Relaxed structures from a DFT study of these cases:
- Hf(NO3)4 adsorbed on a full inhibitor layer of (dimethylamino)trimethylsilane (bound by SiMe3(NMe2) + H* → SiC3H9* + C2H7N; 2.8 per nm²) on amorphous SiO2 with 4.1 OH per nm²
- the reaction O-[C3H9Si]* + Hf(NO3)4 → O-Hf(NO3)3* + [C3H9Si]NO3 at a full inhibitor layer of (dimethylamino)trimethylsilane (bound by SiMe3(NMe2) + H* → SiC3H9* + C2H7N; 2.8 per nm²) on amorphous SiO2 with 4.1 OH per nm²
- the reaction O-H* + Hf(NO3)4 → O-Hf(NO3)3* + HNO3 at a full inhibitor layer of (dimethylamino)trimethylsilane (bound by SiMe3(NMe2) + H* → SiC3H9* + C2H7N; 2.8 per nm²) on amorphous SiO2 with 4.1 OH per nm²
- Hf(NO3)4 adsorbed on a full inhibitor layer of (dimethylamino)trimethylsilane (bound by SiMe3(NMe2) + H* → SiC3H9* + C2H7N; 2.8 per nm²), less one molecule per cell, on amorphous SiO2 with 4.1 OH per nm²
- the reaction O-H* + Hf(NO3)4 → O-Hf(NO3)3* + HNO3 at a full inhibitor layer of (dimethylamino)trimethylsilane (bound by SiMe3(NMe2) + H* → SiC3H9* + C2H7N; 2.8 per nm²), less one molecule per cell, on amorphous SiO2 with 4.1 OH per nm²
- the reaction O-[C3H9Si]* + Hf(NO3)4 → O-Hf(NO3)3* + [C3H9Si]NO3 at a full inhibitor layer of (dimethylamino)trimethylsilane (bound by SiMe3(NMe2) + H* → SiC3H9* + C2H7N; 2.8 per nm²), less one molecule per cell, on amorphous SiO2 with 4.1 OH per nm²

They can include metastable forms and reference structures, such as a clean host or a free molecule. Learned potentials proposed many of the starting structures, and made any amorphous part.

A slab (C6H27HfN3O69Si31), relaxed in r2SCAN+rVV10 with the first 34 atoms held:
137
Lattice="12.0481 0 0 -0.1842 12.0409 0 0 0 30" pbc="T T F"
H 6.495 8.504 6
H 1.397 2.37 6.221
H 5.891 4.253 6.189
H 11.44 11.547 6.235
O 0.269 11.591 6.618
O 0.771 2.226 6.933
O 8.161 3.645 7.092
H 10.633 4.226 7.212
Si 6.606 3.958 7.436
Si 6.571 8.685 7.449
Si 0.771 0.764 7.654
O 7.192 10.182 7.744
H 2.94 4.14 7.884
Si 9.444 3.98 8.027
O 5.941 2.668 8.148
O 7.549 7.546 8.092
O 5.076 8.57 8.086
O 2.237 0.405 8.21
O 6.488 5.182 8.481
O 9.145 0.083 8.704
O 11.695 0.874 8.784
O 9.067 5.368 8.81
O 3.884 10.753 8.875
O 9.703 2.679 8.951
Si 7.654 6.183 8.968
Si 7.948 10.878 9.001
Si 3.326 0.06 9.346
Si 10.2 1.178 9.301
Si 4.285 9.267 9.312
O 8.806 9.659 9.647
O 2.968 8.441 9.835
O 6.863 11.426 10.101
O 5.329 9.28 10.562
O 2.308 11.819 10.685
Si 3.012 4.3 9.329
O 3.031 5.896 9.462
O 4.47 1.162 9.658
Si 5.357 2.514 9.657
O 4.374 3.741 9.99
O 1.795 3.615 10.151
O 7.317 6.445 10.53
Si 2.856 7.024 10.572
O 6.543 2.634 10.758
O 10.347 1.095 10.902
Si 9.172 9.483 11.228
O 1.408 6.794 11.269
O 10.651 10.017 11.519
O 11.728 3.285 11.552
O 4.125 7.045 11.595
O 9.05 3.185 11.722
Si 1.294 3.324 11.666
Si 7.093 11.505 11.711
O 8.997 7.965 11.752
Si 10.452 2.365 11.915
Si 4.971 8.407 11.925
O 7.94 0.885 12.048
Si 7.611 2.462 11.959
Si 7.663 7.073 11.97
Si 1.977 0.298 12.119
O 8.135 10.354 12.098
O 1.955 1.931 12.204
O 0.289 11.835 12.327
O 6.398 7.94 12.534
O 1.695 4.586 12.643
Si 1.172 6.13 12.731
O 5.831 11.359 12.715
Si 11.387 10.638 12.815
O 4.007 9.268 12.892
O 7.964 5.936 13.081
O 11.695 6.153 13.31
O 2.698 11.611 13.251
O 10.727 1.834 13.404
O 7.086 2.882 13.43
O 0.23 9.397 13.362
O 1.917 7.198 13.721
O 10.352 11.283 13.892
Si 3.35 10.302 13.955
Si 1.134 8.496 14.356
Si 5.885 11.444 14.363
Si 10.24 0.743 14.498
O 9.351 4.131 14.494
Si 8.641 5.575 14.487
O 6.105 0.937 14.835
O 8.685 1.081 14.784
Si 7.338 1.984 14.784
Si 11.329 6.494 14.871
O 9.719 6.71 14.94
O 2.285 9.493 14.89
O 7.115 10.596 14.932
O 4.503 10.826 14.936
H 10.17 4.054 15.007
H 2.056 1.343 15.163
O 0.068 7.823 15.394
H 6.405 7.943 15.376
H 1.313 2.906 15.532
O 11.766 5.17 15.714
O 7.459 5.546 15.67
H 6.965 6.377 15.794
H 9.553 9.078 15.804
O 11.039 0.929 15.863
C 1.655 1.963 15.968
O 7.249 2.921 16.076
C 6.285 8.371 16.38
Si 7.322 9.928 16.441
H 5.222 8.596 16.484
H 2.483 2.189 16.645
H 0.893 10.814 16.598
H 11.76 5.241 16.675
C 9.131 9.605 16.66
H 9.668 10.552 16.763
Si 0.283 1.103 16.884
H 6.551 7.663 17.166
C 0.62 11.449 17.443
Hf 7.312 4.179 17.518
O 9.457 4.609 17.536
O 5.48 5.338 17.595
H 9.329 9.01 17.555
H 5.62 11.319 17.589
C 6.679 11.093 17.737
H 7.231 12.036 17.73
H 11.432 3.112 18.025
N 4.72 4.37 18.041
N 9.39 5.841 17.959
H 11.873 10.947 17.999
O 10.38 6.501 18.113
H 1.495 11.512 18.096
O 5.377 3.295 18.249
O 3.553 4.499 18.218
O 8.21 6.244 18.165
C 11.746 2.113 18.332
O 8.022 2.391 18.59
H 6.79 10.661 18.735
H 10.892 1.636 18.818
H 0.488 2.226 19.077
O 7.624 4.16 19.73
N 8.026 2.933 19.761
O 8.369 2.372 20.751
